Relaxed structures from a DFT study of one N2 molecule in organosilicate glass (SiCOH) with one methyl group to each Si (modelled as Si22C22O33H66)

They can include metastable forms, forms that only their symmetry keeps from distorting, and reference structures, such as a clean host or a free molecule. Many lattices were held, and may come from another functional. Learned potentials proposed many of the starting structures, and made any amorphous part.

A cell of the film with one added N2 (22 C, 66 H, 2 N, 33 O and 22 Si atoms), relaxed in r2SCAN+rVV10:
145
Lattice="11.7805 -0.0868 0.4694 -0.0951 12.0112 -0.5051 0.4679 -0.5009 11.1745" pbc="T T T"
O 1.076 5.62 0.184
O 10.875 7.229 0.19
O 0.935 10.739 0.296
C 10.587 0.28 0.604
H 11.053 1.27 0.602
H 7.909 9.495 0.615
H 10.024 3.454 0.729
Si 2.522 10.824 0.663
Si 2.582 5.714 0.814
H 2.782 1.244 0.889
H 9.335 5.053 1.03
H 5.577 8.88 1.019
C 8.762 8.97 1.056
H 7.255 11.741 1.087
O 7.096 2.761 1.194
O 2.862 7.271 1.161
H 4.256 0.557 1.545
C 9.605 4.104 1.506
H 10.256 0.07 1.626
C 3.164 0.513 1.608
H 8.367 8.11 1.608
H 9.236 9.648 1.768
H 5.701 7.355 1.903
O 2.811 9.805 1.895
C 5.319 8.381 1.959
H 0.864 1.669 2.134
H 2.642 3.594 2.088
H 10.41 4.313 2.213
Si 3.485 8.35 2.22
Si 8.144 3.317 2.324
C 2.795 4.655 2.307
H 6.4 10.93 2.421
H 6.067 0.573 2.452
C 6.897 -0.127 2.578
H 2.866 0.816 2.615
H 3.831 4.763 2.655
H 5.849 8.888 2.773
C 0.224 2.162 2.868
H 0.481 3.225 2.891
H 6.938 5.387 2.941
H 10.968 1.99 3.003
H 11.312 9.173 3.018
H 2.128 4.94 3.125
O 8.65 2.02 3.195
C 7.208 4.454 3.449
O 9.28 11.613 3.456
Si 8.104 0.597 3.754
H 6.283 3.966 3.777
H 9.838 8.565 3.794
C 10.731 9.177 3.947
C 3.051 7.877 3.955
H 1.969 7.762 4.084
H 3.456 11.197 4.146
N 11.24 5.812 4.163
H 3.525 6.928 4.226
H 7.779 4.707 4.348
H 4.729 0.491 4.475
Si 0.349 1.429 4.541
Si 10.329 10.891 4.476
N 10.243 5.872 4.651
H 3.399 8.631 4.671
H 11.334 8.701 4.727
H 7.569 8.833 4.942
O 11.799 -0.258 5.012
H 4.077 4.841 5.067
C 4.129 -0.063 5.203
O 7.377 0.83 5.194
O 1.831 1.615 5.17
H 6.744 10.351 5.331
H 0.951 4.656 5.411
H 1.428 9.861 5.403
H 4.721 11.433 5.377
H 5.557 5.511 5.776
C 7.221 9.466 5.767
O 11.025 2.082 5.938
C 4.596 5.043 6.009
O 9.66 10.908 5.972
Si 3 1.043 6.144
H 6.46 8.905 6.316
C 1.242 4.907 6.435
H 1.824 5.833 6.398
H 7.763 6.593 6.408
C 1.102 9.695 6.434
O 6.319 2.9 6.452
Si 7.259 1.599 6.603
H 3.997 5.757 6.578
O 3.747 2.359 6.728
H 1.216 8.632 6.662
H 1.891 4.101 6.79
Si 8.644 9.971 6.837
Si 4.885 3.49 6.955
H 11.815 9.842 6.958
O 8.694 2.054 7.145
Si 10.274 2.33 7.35
H 8.337 5.177 7.292
O 9.491 8.69 7.348
O 2.34 0.239 7.396
C 8.052 6.226 7.399
Si 2.031 10.789 7.581
O 6.562 0.599 7.678
O 10.416 3.914 7.686
O 10.895 6.498 7.692
H 5.282 7.83 7.834
O 3.492 10.15 7.935
Si 11.551 5.031 7.983
Si 9.47 7.218 8.042
H 7.175 6.276 8.05
O 8.143 10.818 8.142
H 10.81 0.244 8.52
O 4.931 3.818 8.544
H 1.471 7.679 8.56
C 10.939 1.313 8.719
H 12.004 1.498 8.891
H 7.632 3.779 8.907
H 2.802 6.554 8.911
C 5.403 8.205 8.854
Si 7.032 -0.173 9.032
O 1.22 11.039 8.966
H 6.476 8.286 9.064
Si 4.575 9.836 9.108
O 5.678 11.034 9.116
H 2.078 2.967 9.246
C 1.98 7.127 9.357
H 2.93 1.434 9.47
H 4.991 7.45 9.533
H 10.4 1.547 9.642
O 11.951 4.891 9.561
O 9.409 7.408 9.658
C 2.786 2.432 9.889
Si 4.368 3.367 10.006
C 7.935 3.736 9.955
H 9.027 3.692 9.985
H 2.414 7.852 10.05
O 7.558 0.884 10.134
Si 0.795 5.997 10.207
O 11.298 9.147 10.337
H 7.626 4.68 10.422
O 3.848 9.822 10.551
O 5.511 2.462 10.734
Si 12.136 10.488 10.729
Si 7.135 2.317 10.81
H 2.304 2.335 10.868
O 4.133 4.743 10.856
Si 10.354 7.935 10.881
H 10.174 -0.19 11.129

A cell of the film (22 C, 66 H, 33 O and 22 Si atoms), relaxed in r2SCAN+rVV10:
143
Lattice="11.7805 -0.0868 0.4694 -0.0951 12.0112 -0.5051 0.4679 -0.5009 11.1745" pbc="T T T"
O 1.07 5.556 0.025
O 0.859 10.738 0.282
C 10.472 0.208 0.538
H 10.919 1.206 0.546
Si 2.541 5.673 0.726
H 7.909 9.344 0.7
Si 2.445 10.804 0.655
H 2.781 1.226 0.93
H 5.486 8.889 0.915
H 10.209 3.569 1.105
O 2.783 7.23 1.098
C 8.785 8.808 1.079
H 7.238 11.698 1.085
O 7.182 2.723 1.208
H 9.3 5.08 1.204
H 10.115 -0.008 1.551
C 3.114 0.471 1.647
H 4.208 0.476 1.621
H 8.423 7.927 1.619
H 5.642 7.335 1.739
C 9.596 4.19 1.769
C 5.254 8.355 1.843
H 9.291 9.464 1.789
O 2.727 9.754 1.864
H 2.547 3.553 2.01
H 0.78 1.523 2.095
C 6.771 11.853 2.063
C 2.698 4.614 2.228
Si 3.427 8.304 2.151
H 6.056 0.561 2.426
Si 8.12 3.289 2.423
H 6.341 10.908 2.404
H 2.794 0.768 2.649
H 10.243 4.527 2.587
H 3.721 4.718 2.613
H 5.802 8.836 2.66
C 0.152 2.05 2.815
H 0.425 3.108 2.808
H 10.894 1.886 2.957
H 2.009 4.903 3.027
H 6.769 5.279 2.975
H 11.266 9.047 3.092
O 8.615 1.976 3.275
O 9.235 11.525 3.441
C 7.076 4.37 3.507
Si 8.068 0.529 3.771
H 6.171 3.839 3.823
C 3.038 7.82 3.894
H 9.774 8.469 3.86
H 1.958 7.715 4.046
C 10.669 9.079 4.01
H 3.511 6.868 4.154
H 3.417 11.198 4.161
H 7.61 4.668 4.416
H 4.668 0.514 4.499
Si 0.267 1.358 4.507
Si 10.275 10.816 4.482
O 11.654 11.674 4.497
H 3.405 8.573 4.601
H 11.255 8.618 4.812
H 7.475 8.87 4.907
O 1.738 1.588 5.148
H 4.079 4.852 5.081
H 0.547 4.959 5.066
C 4.068 -0.047 5.221
O 7.338 0.718 5.217
H 1.383 9.865 5.369
H 6.627 10.355 5.362
H 4.658 11.466 5.409
C 7.129 9.468 5.76
O 10.918 2.001 5.882
H 5.451 5.567 5.945
C 1.034 4.996 6.048
O 9.594 10.884 5.97
Si 2.902 1.04 6.142
H 1.652 4.099 6.147
C 4.508 5.028 6.072
H 1.686 5.875 6.06
O 6.193 2.813 6.347
H 6.391 8.871 6.304
H 7.66 6.572 6.385
C 1.106 9.637 6.402
Si 7.18 1.559 6.581
H 3.82 5.668 6.63
H 1.319 8.581 6.587
O 3.612 2.371 6.74
Si 8.561 9.957 6.825
Si 4.813 3.44 6.947
H 11.805 9.689 6.966
O 8.597 2.086 7.11
H 8.261 5.145 7.24
Si 10.19 2.316 7.293
O 9.392 8.663 7.321
O 2.233 0.226 7.382
C 7.966 6.191 7.365
O 10.368 3.904 7.585
Si 1.978 10.767 7.562
O 6.501 0.601 7.705
O 10.808 6.495 7.657
Si 11.51 5.031 7.806
H 5.177 7.829 7.842
O 3.465 10.195 7.926
H 7.097 6.221 8.027
Si 9.377 7.193 8.011
O 8.077 10.8 8.137
H 10.721 0.25 8.504
O 4.977 3.709 8.54
H 1.465 7.705 8.488
C 10.855 1.322 8.68
H 11.925 1.505 8.83
H 2.832 6.626 8.842
C 5.362 8.231 8.842
H 7.726 3.777 8.944
O 1.143 10.98 8.937
Si 6.992 -0.172 9.049
H 6.446 8.326 8.979
Si 4.529 9.859 9.109
H 2.147 2.823 9.227
O 5.635 11.056 9.161
O 12.082 4.843 9.326
C 1.974 7.149 9.281
H 3.034 1.327 9.535
H 10.334 1.578 9.607
O 9.306 7.391 9.624
H 5.003 7.49 9.564
C 2.851 2.337 9.91
Si 4.408 3.314 10.014
C 8.006 3.727 9.998
Si 0.81 5.939 10.039
H 2.355 7.866 10.011
O 7.566 0.876 10.134
H 9.098 3.677 10.053
O 11.256 9.067 10.328
H 7.693 4.669 10.466
O 3.773 9.824 10.536
Si 12.059 10.434 10.702
Si 7.188 2.308 10.836
O 5.566 2.477 10.794
O 4.141 4.717 10.812
Si 10.313 7.837 10.83
H 2.349 2.262 10.881
H 10.078 -0.28 11.038
O 11.298 6.584 11.181

A cell of the film (22 C, 66 H, 33 O and 22 Si atoms), relaxed in r2SCAN+rVV10:
143
Lattice="11.7805 -0.0868 0.4694 -0.0951 12.0112 -0.5051 0.4679 -0.5009 11.1745" pbc="T T T"
O 1.077 5.554 0.016
O 0.855 10.749 0.28
C 10.465 0.208 0.538
H 10.911 1.207 0.548
Si 2.546 5.669 0.72
H 7.91 9.319 0.726
Si 2.44 10.809 0.66
H 5.475 8.921 0.871
H 2.806 1.231 0.953
H 10.224 3.591 1.127
O 2.792 7.225 1.091
C 8.797 8.793 1.092
H 7.255 11.691 1.088
O 7.208 2.715 1.206
H 9.304 5.095 1.227
H 10.109 -0.01 1.55
H 8.453 7.907 1.636
C 3.112 0.468 1.674
H 4.206 0.459 1.676
H 5.656 7.36 1.675
C 9.603 4.204 1.79
C 5.262 8.376 1.796
H 9.306 9.454 1.795
O 2.718 9.747 1.858
H 2.536 3.552 2.009
H 0.774 1.518 2.095
Si 3.44 8.306 2.134
C 2.697 4.612 2.223
H 6.074 0.573 2.41
Si 8.126 3.293 2.43
H 6.341 10.921 2.406
C 6.877 -0.152 2.566
H 10.242 4.542 2.613
H 3.721 4.708 2.609
H 5.819 8.852 2.609
H 2.772 0.763 2.669
C 0.146 2.05 2.812
H 0.421 3.108 2.799
H 10.889 1.886 2.953
H 2.01 4.909 3.021
H 6.755 5.276 2.952
H 11.273 9.052 3.091
O 8.619 1.985 3.289
O 9.244 11.53 3.44
C 7.061 4.373 3.495
Si 8.075 0.533 3.774
H 6.156 3.839 3.804
C 3.083 7.82 3.883
H 9.789 8.467 3.869
C 10.681 9.084 4.013
H 3.57 6.873 4.136
H 2.007 7.704 4.053
H 3.411 11.215 4.156
H 7.583 4.682 4.407
H 4.661 0.533 4.5
Si 0.26 1.366 4.506
Si 10.281 10.819 4.483
O 11.658 11.68 4.503
H 3.455 8.577 4.584
H 11.274 8.628 4.812
H 7.483 8.872 4.892
O 1.729 1.606 5.149
H 4.07 4.868 5.097
H 0.53 4.979 5.051
C 4.06 -0.031 5.22
O 7.344 0.713 5.22
H 1.401 9.859 5.365
H 6.623 10.347 5.354
H 4.649 11.478 5.406
C 7.132 9.462 5.748
O 10.904 2.006 5.875
C 1.026 5.009 6.029
H 5.443 5.58 5.965
H 1.68 5.886 6.041
O 9.594 10.884 5.969
Si 2.892 1.051 6.142
H 1.643 4.11 6.118
C 4.501 5.036 6.089
O 6.18 2.811 6.326
H 6.399 8.856 6.288
H 7.68 6.561 6.373
C 1.118 9.634 6.399
Si 7.175 1.566 6.575
H 1.338 8.581 6.589
O 3.602 2.38 6.746
H 3.812 5.67 6.653
Si 8.558 9.957 6.818
Si 4.811 3.441 6.948
H 11.814 9.678 6.954
O 8.586 2.107 7.107
Si 10.182 2.323 7.289
H 8.255 5.145 7.262
O 9.391 8.667 7.321
O 2.22 0.233 7.377
C 7.967 6.195 7.365
O 10.371 3.91 7.584
Si 1.974 10.775 7.56
O 6.496 0.614 7.704
O 10.808 6.501 7.664
Si 11.514 5.037 7.799
H 5.169 7.853 7.839
O 3.464 10.217 7.929
H 7.087 6.244 8.012
Si 9.376 7.197 8.014
O 8.064 10.8 8.127
H 10.707 0.252 8.49
O 4.997 3.695 8.541
H 1.465 7.717 8.492
C 10.841 1.322 8.673
H 11.91 1.504 8.827
H 2.838 6.642 8.838
C 5.362 8.254 8.839
O 1.132 10.982 8.931
Si 6.991 -0.161 9.045
H 7.742 3.791 8.954
H 6.446 8.349 8.968
Si 4.528 9.881 9.112
H 2.169 2.787 9.226
O 5.631 11.08 9.168
O 12.1 4.843 9.312
C 1.978 7.158 9.281
H 3.072 1.303 9.548
H 10.317 1.572 9.6
O 9.3 7.398 9.627
H 5.009 7.512 9.563
C 2.877 2.314 9.914
Si 4.425 3.306 10.016
C 8.023 3.737 10.007
Si 0.818 5.938 10.03
H 2.355 7.872 10.016
O 7.583 0.884 10.123
H 9.116 3.688 10.061
O 11.255 9.066 10.333
H 7.708 4.676 10.48
O 3.771 9.842 10.538
Si 12.053 10.438 10.7
Si 7.208 2.311 10.837
O 5.586 2.481 10.803
O 4.146 4.71 10.806
Si 10.314 7.832 10.831
H 2.374 2.241 10.885
H 10.071 -0.278 11.037
O 11.299 6.576 11.167

A cell of the film with one added N2 (22 C, 66 H, 2 N, 33 O and 22 Si atoms), relaxed in r2SCAN+rVV10:
145
Lattice="11.9226 0.101 -0.072 0.0994 11.7058 -0.0318 -0.0716 -0.0326 11.9666" pbc="T T T"
O 4.607 4.734 -0.035
O 2.227 3.627 0.117
O 0.777 1.412 0.259
O 6.147 0.171 0.382
Si 4.571 0.578 0.469
O 4.44 2.185 0.468
Si 3.724 3.621 0.757
Si 10.062 10.576 0.792
O 7.009 4.623 1.078
H 3.031 8.782 1.1
O 8.46 10.608 1.113
O 10.56 0.334 1.174
H 4.634 8.036 1.195
H 3.189 7.032 1.338
Si 11.769 1.357 1.513
H 8.376 2.048 1.452
H 8.055 7.489 1.497
H 11.964 9.2 1.469
H 0.262 5.535 1.601
C 3.617 8.004 1.604
H 10.463 8.284 1.635
Si 7.284 11.612 1.603
O 11.109 2.807 1.819
C 10.913 9.27 1.776
O 4.079 11.696 1.831
C 7.838 1.514 2.241
O 9.322 4.653 2.304
Si 7.797 5.199 2.37
C 7.758 7.038 2.447
H 7.019 2.16 2.573
C 3.701 3.973 2.562
C 0.105 5.286 2.657
H 6.747 7.384 2.68
Si 10.757 4.07 2.768
H 3.326 4.979 2.772
H 10.886 9.501 2.845
O 6.395 10.878 2.774
H 1.367 11.371 2.789
C 0.824 0.646 3.02
H 4.722 3.925 2.957
H 8.531 1.388 3.081
H 3.082 3.255 3.112
H 1.065 4.965 3.072
H 11.719 6.299 3.105
H 8.422 7.418 3.232
Si 4.836 11.184 3.194
H 1.645 1.332 3.254
Si 3.644 8.307 3.426
O 7.057 4.536 3.67
O 4.098 9.856 3.717
H 1.214 8.589 3.8
H 0.185 0.571 3.905
O 4.777 7.337 4.105
H 5.13 1.697 4.211
O 10.695 3.525 4.308
H 1.773 6.992 4.336
C 2.032 8.055 4.295
C 4.666 0.762 4.541
N 9.551 10.978 4.624
H 3.631 0.981 4.825
H 11.521 7.563 5.152
N 8.748 10.457 5.189
Si 7.2 4.819 5.269
H 2.093 8.419 5.329
H 5.193 0.424 5.44
H 9.767 7.373 5.418
O 6.737 6.346 5.569
Si 5.354 7.194 5.622
O 8.772 4.742 5.651
H 6.212 9.479 5.657
Si 10.126 3.859 5.795
H 5.164 3.614 5.942
C 10.73 7.565 5.906
H 0.202 11.359 6.043
H 6.596 2.578 6.095
H 9.093 1.668 6.175
C 6.22 3.597 6.231
H 1.957 11.256 6.211
H 10.696 8.561 6.357
C 5.679 8.846 6.373
O 4.243 6.33 6.451
O 11.186 4.805 6.594
H 4.742 9.348 6.64
C 9.788 2.309 6.727
C 1.037 11.563 6.722
H 0.985 0.939 6.917
H 10.691 1.728 6.931
Si 11.009 6.303 7.218
H 6.286 3.842 7.296
H 6.305 8.755 7.266
H 3.766 1.164 7.598
H 9.323 2.555 7.688
H 2.247 4.349 7.834
Si 3.916 6.133 8.032
O 0.994 9.039 7.972
H 3.868 3.67 8.075
H 8.307 11.265 8.067
O 9.735 6.29 8.241
O 0.436 6.483 8.159
H 4.841 11.531 8.195
Si 0.846 10.623 8.294
C 3.195 4.481 8.367
C 4.227 0.752 8.502
O 2.908 7.319 8.496
H 4.986 1.464 8.845
O 5.31 6.339 8.845
Si 1.353 7.673 8.781
O 11.312 11.005 8.893
O 9.925 8.774 9.048
C 8.489 11.269 9.147
O 7.605 7.557 9.193
H 2.999 4.375 9.439
Si 9.204 7.341 9.359
H 5.173 9.462 9.371
O 2.017 11.006 9.356
H 8.478 0.606 9.504
H 6.061 3.679 9.518
Si 10.005 10.315 9.576
H 7.611 10.84 9.642
H 11.165 2.878 9.746
Si 2.97 0.456 9.817
H 0.2 4.266 9.778
Si 6.156 7.271 9.873
O 2.159 1.836 10.1
H 7.737 3.874 10.06
C 5.311 8.851 10.268
C 11.763 3.564 10.358
C 6.717 3.652 10.393
C 1.136 7.88 10.599
H 4.321 8.671 10.696
H 6.704 2.636 10.804
H 0.135 8.224 10.873
C 9.624 6.72 11.043
H 1.851 8.631 10.952
H 5.888 9.44 10.99
H 11.104 4.001 11.115
H 10.702 6.564 11.145
H 1.342 6.943 11.129
Si 1.226 2.556 11.224
O 6.399 6.403 11.23
O 10.206 10.245 11.184
O 3.791 11.643 11.153
H 9.127 5.768 11.25
Si 6.138 4.857 11.664
H 9.307 7.433 11.808

A cell of the film with one added N2 (22 C, 66 H, 2 N, 33 O and 22 Si atoms), relaxed in r2SCAN+rVV10:
145
Lattice="11.9226 0.101 -0.072 0.0994 11.7058 -0.0318 -0.0716 -0.0326 11.9666" pbc="T T T"
O 4.646 4.733 -0.025
O 2.263 3.632 0.118
O 6.168 0.169 0.315
O 0.754 1.458 0.259
Si 4.59 0.567 0.405
O 4.468 2.173 0.423
Si 3.765 3.606 0.746
Si 10.114 10.611 0.812
O 7.07 4.622 1.048
O 8.494 10.633 1.021
H 2.898 8.587 1.114
H 4.41 7.664 1.173
O 10.584 0.365 1.256
H 0.18 5.601 1.427
Si 11.782 1.418 1.538
H 8.382 2.049 1.494
H 2.866 6.856 1.475
H 7.997 7.529 1.532
Si 7.297 11.596 1.539
C 3.425 7.783 1.641
H 11.963 9.238 1.637
H 10.455 8.319 1.685
O 11.099 2.858 1.839
O 4.095 11.653 1.751
C 10.891 9.307 1.856
C 7.822 1.483 2.244
O 9.354 4.748 2.32
Si 7.805 5.217 2.364
C 0.15 5.358 2.496
C 7.681 7.051 2.463
H 6.991 2.115 2.577
C 3.767 3.894 2.559
Si 10.801 4.168 2.745
H 6.647 7.351 2.658
O 6.409 10.813 2.677
H 3.379 4.879 2.833
H 1.148 5.02 2.786
H 1.405 11.466 2.831
H 4.796 3.842 2.933
H 10.775 9.542 2.921
C 0.887 0.758 3.032
H 11.849 6.379 2.972
H 8.489 1.324 3.099
H 3.176 3.134 3.077
Si 4.847 11.096 3.101
H 1.729 1.439 3.196
H 8.295 7.448 3.279
Si 3.581 8.209 3.431
O 7.074 4.499 3.639
O 4.125 9.745 3.581
H 1.195 8.655 3.926
H 0.292 0.738 3.95
O 4.702 7.229 4.119
H 5.104 1.586 4.176
O 10.799 3.703 4.309
C 2.007 8.086 4.392
C 4.657 0.636 4.483
H 1.693 7.041 4.473
H 3.619 0.832 4.773
H 11.465 7.442 5.148
Si 7.179 4.746 5.246
H 5.192 0.285 5.373
N 1.907 4.366 5.362
H 9.715 7.279 5.445
H 2.137 8.466 5.413
O 6.694 6.261 5.564
Si 5.318 7.119 5.624
H 6.276 9.363 5.592
N 2.096 3.313 5.664
O 8.741 4.672 5.664
Si 10.137 3.855 5.787
H 9.303 1.542 5.883
H 5.134 3.52 5.867
C 10.684 7.492 5.911
H 6.566 2.482 6.001
H 0.196 11.288 5.981
H 1.952 11.178 6.145
C 6.188 3.496 6.162
H 10.66 8.513 6.304
C 5.695 8.785 6.32
O 4.223 6.283 6.502
H 4.78 9.346 6.544
C 9.858 2.206 6.555
C 1.036 11.513 6.647
O 11.111 4.765 6.723
H 0.999 0.894 6.796
H 10.792 1.708 6.824
H 6.244 3.709 7.235
H 6.292 8.699 7.233
Si 10.97 6.292 7.28
H 3.727 1.246 7.543
H 9.27 2.322 7.473
O 0.963 9.039 7.973
H 3.842 3.692 8.14
Si 3.921 6.159 8.096
H 4.815 11.611 8.115
H 2.219 4.392 8.223
O 0.417 6.484 8.186
H 8.292 11.348 8.219
O 9.71 6.342 8.316
Si 0.845 10.632 8.251
C 4.199 0.827 8.438
O 2.89 7.342 8.511
C 3.253 4.514 8.555
H 4.959 1.537 8.782
Si 1.332 7.684 8.795
O 5.327 6.433 8.865
O 11.324 11.056 8.86
O 9.941 8.834 9.098
O 7.606 7.657 9.257
O 2.03 11.031 9.289
C 8.529 11.339 9.289
Si 9.201 7.415 9.423
H 6.091 3.772 9.472
H 5.17 9.537 9.463
H 3.268 4.417 9.646
Si 10.059 10.373 9.623
H 8.545 0.672 9.65
H 11.183 2.989 9.734
Si 2.962 0.493 9.762
H 0.225 4.37 9.846
H 7.674 10.915 9.826
Si 6.158 7.342 9.923
H 7.767 3.94 10.023
O 2.13 1.851 10.086
C 6.744 3.714 10.347
C 5.3 8.904 10.346
C 11.78 3.64 10.384
C 1.131 7.907 10.612
H 6.724 2.686 10.727
H 4.305 8.713 10.759
H 0.134 8.246 10.901
H 1.845 8.669 10.943
C 9.614 6.799 11.11
H 1.36 6.979 11.149
H 5.868 9.478 11.086
O 3.808 11.662 11.077
Si 1.23 2.59 11.223
H 11.116 4.045 11.155
H 10.692 6.651 11.22
O 10.365 10.3 11.218
H 9.123 5.842 11.315
O 6.401 6.441 11.259
Si 6.171 4.88 11.655
H 9.286 7.509 11.874

A cell of the film with one added N2 (22 C, 66 H, 2 N, 33 O and 22 Si atoms), relaxed in r2SCAN+rVV10:
145
Lattice="11.9226 0.101 -0.072 0.0994 11.7058 -0.0318 -0.0716 -0.0326 11.9666" pbc="T T T"
H 9.266 7.079 -0.074
O 0.648 1.425 0.134
O 4.518 4.804 0.131
O 2.193 3.567 0.342
Si 4.644 0.652 0.621
O 6.229 0.291 0.656
O 4.475 2.254 0.672
Si 9.956 10.566 0.844
Si 3.699 3.659 0.95
O 7.021 4.572 0.984
H 2.952 8.869 1.131
O 10.569 0.27 1.228
H 4.586 8.19 1.203
H 3.187 7.117 1.29
H 11.931 9.17 1.287
H 0.212 5.539 1.388
H 7.93 7.526 1.382
H 10.455 8.204 1.42
O 8.435 10.595 1.428
Si 11.727 1.376 1.45
C 3.568 8.095 1.602
C 10.89 9.185 1.629
O 11.013 2.81 1.719
Si 7.269 11.605 1.917
O 4.045 11.706 1.903
H 8.489 1.969 2.062
O 9.315 4.725 2.229
Si 7.773 5.214 2.27
C 7.659 7.052 2.328
C 0.117 5.293 2.451
Si 10.75 4.111 2.647
H 6.635 7.355 2.567
C 3.691 4.052 2.747
H 10.893 9.32 2.717
C 7.864 1.4 2.753
H 1.094 4.949 2.8
H 1.398 11.496 2.773
C 0.872 0.79 2.941
H 3.337 5.07 2.936
H 11.786 6.312 2.919
O 6.277 10.827 2.973
H 1.709 1.486 3.059
H 7.068 2.067 3.101
H 4.719 4.001 3.124
H 8.308 7.458 3.113
H 3.073 3.361 3.329
Si 4.71 11.185 3.31
Si 3.574 8.316 3.436
H 8.48 1.125 3.618
O 7.058 4.565 3.592
H 1.139 8.401 3.793
O 3.904 9.883 3.802
H 0.29 0.8 3.869
O 4.789 7.41 4.061
O 10.745 3.608 4.201
H 4.946 1.719 4.293
H 1.797 6.843 4.333
C 1.986 7.92 4.295
C 4.5 0.781 4.637
H 3.457 0.983 4.901
H 11.375 7.657 5.126
Si 7.233 4.855 5.186
H 2.016 8.288 5.328
H 5.026 0.473 5.547
O 8.809 4.8 5.548
O 6.761 6.378 5.489
Si 5.4 7.256 5.562
H 9.653 7.503 5.551
H 6.377 9.494 5.586
Si 10.177 3.935 5.688
H 5.217 3.644 5.898
H 6.65 2.605 5.991
C 10.66 7.662 5.952
H 9.209 1.705 6.087
C 6.279 3.621 6.16
C 5.804 8.896 6.304
H 0.177 11.469 6.31
O 4.279 6.423 6.407
H 10.695 8.651 6.421
H 1.935 11.362 6.428
O 11.232 4.893 6.478
C 9.871 2.386 6.632
H 4.896 9.453 6.561
H 10.796 1.849 6.853
C 1.029 11.652 6.972
H 0.985 1.023 7.202
H 6.37 3.841 7.23
Si 11.038 6.348 7.19
H 6.416 8.774 7.203
H 3.714 1.133 7.639
H 9.394 2.629 7.588
H 8.596 10.625 7.63
H 2.289 4.429 7.766
H 3.904 3.706 7.868
Si 3.979 6.175 7.984
O 0.495 6.532 8.079
O 1.082 9.094 8.112
H 4.797 11.482 8.18
C 3.266 4.504 8.257
O 9.809 6.229 8.262
C 4.235 0.723 8.509
O 2.963 7.325 8.51
Si 0.893 10.652 8.515
C 8.548 10.927 8.683
H 8.433 0.314 8.75
H 5.039 1.418 8.775
O 5.384 6.383 8.776
Si 1.407 7.661 8.807
H 7.603 10.555 9.093
O 11.365 10.932 9.157
H 3.118 4.318 9.325
O 7.697 7.509 9.257
O 10.091 8.617 9.284
H 5.29 9.495 9.305
Si 9.282 7.207 9.448
H 11.536 3.189 9.456
H 5.576 3.751 9.546
Si 9.975 10.214 9.606
O 2.066 11.054 9.573
H 7.321 3.887 9.802
Si 3.075 0.493 9.922
H 0.588 4.513 9.896
Si 6.202 7.281 9.857
O 2.324 1.906 10.216
C 5.406 8.896 10.213
C 0.089 3.646 10.341
C 6.366 3.681 10.298
N 9.366 1.987 10.463
C 1.178 7.715 10.635
H 4.408 8.754 10.639
H 6.389 2.657 10.683
H 11.223 4.11 10.933
H 0.16 7.985 10.922
H 5.997 9.48 10.929
C 9.608 6.437 11.087
H 1.431 6.753 11.096
H 1.858 8.467 11.05
H 9.151 5.444 11.162
O 6.313 6.408 11.228
O 9.788 10.378 11.204
O 3.888 0.028 11.256
Si 1.282 2.599 11.26
H 10.682 6.325 11.26
N 8.842 1.967 11.443
Si 6.019 4.869 11.664
